Relaxed structures: Al0.0625Ga0.9375As0.5625Sb0.4375/In0.4375Al0.5625As on InP(001)

Each layer is strained to the substrate's lattice, and an alloy is one quasirandom cell.

A superlattice of the two layers (Al16As39Ga22In10Sb9), relaxed in r2SCAN:
96
Lattice="8.3226 0 0 0 8.3226 0 0 0 34.8648" pbc="T T T"
Ga 8.216 4.178 0.741
Ga 4.184 0.007 0.805
Ga 4.265 4.15 0.761
Al 8.302 8.307 0.789
As 2.085 0.016 2.153
Sb 2.083 4.15 2.205
As 6.237 4.163 2.234
As 6.241 8.314 2.189
Ga 6.241 2.045 3.611
Ga 6.175 6.267 3.582
Ga 2.165 6.362 3.615
Ga 2.081 1.966 3.672
As 4.172 2.033 5.023
As 8.313 2.011 5.035
As 4.174 6.296 5.034
Sb 0.002 6.28 5.095
Ga 4.16 4.16 6.322
Ga 0.006 4.024 6.435
Ga 4.174 0.013 6.503
Ga 8.314 0.108 6.614
As 6.213 0.046 7.944
Sb 6.21 4.131 7.946
As 2.112 0.046 7.956
Sb 2.117 4.13 7.952
Ga 2.077 6.347 9.381
Ga 6.245 6.364 9.354
Ga 2.187 1.991 9.49
Ga 6.143 1.972 9.468
As 4.179 2.016 10.94
Sb 4.177 6.286 10.937
Sb 8.311 2.028 10.972
Sb 8.305 6.306 10.97
Ga 4.241 4.043 12.333
Ga 4.163 0.101 12.484
Ga 8.215 4.162 12.482
Al 0.003 0.012 12.662
As 6.177 0.04 13.928
Sb 2.13 4.136 13.889
As 6.166 4.122 13.879
As 2.148 0.047 13.951
Ga 6.085 6.24 15.224
Ga 2.256 6.333 15.331
Ga 6.192 2.081 15.364
Ga 2.126 2.014 15.45
Sb 8.298 6.251 16.612
As 8.301 2.061 16.698
As 4.209 6.261 16.841
As 4.182 2.064 16.878
Al 4.178 4.17 18.229
In 8.298 4.101 18.317
Al 4.199 8.315 18.284
In 8.27 0.05 18.351
As 2.207 4.238 19.695
As 2.188 8.241 19.727
As 6.104 4.147 19.78
As 6.116 0.014 19.853
Al 2.13 6.224 21.146
In 2.153 2.093 21.215
Al 6.173 2.104 21.198
Al 6.191 6.218 21.161
As -0.001 6.14 22.454
As 8.211 2.18 22.579
As 4.16 6.237 22.597
As 4.283 2.081 22.756
Al 4.187 4.2 24.027
Al 8.286 4.197 23.998
Al 4.192 8.28 24.028
In 8.281 8.285 24.008
As 2.081 4.165 25.316
As 6.229 4.276 25.433
As 2.184 8.321 25.412
As 6.126 8.212 25.53
In 2.145 2.11 26.957
In 6.187 2.106 26.961
In 2.141 6.215 26.959
Al 6.192 6.219 26.961
As 8.221 6.233 28.317
As 0.007 2.085 28.443
As 4.277 6.217 28.537
As 4.163 2.097 28.656
In 8.296 8.276 29.938
Al 4.195 4.192 29.991
In 8.282 4.203 29.958
Al 4.189 8.285 29.951
As 2.169 4.285 31.387
As 2.176 8.197 31.378
As 6.147 4.166 31.508
As 6.145 8.313 31.46
In 2.096 2.082 32.822
Al 6.221 2.059 32.83
Al 2.114 6.239 32.873
Al 6.211 6.26 32.853
As 8.306 6.259 34.207
As 4.266 2.066 34.3
As 8.214 2.064 34.279
As 4.18 6.252 34.273
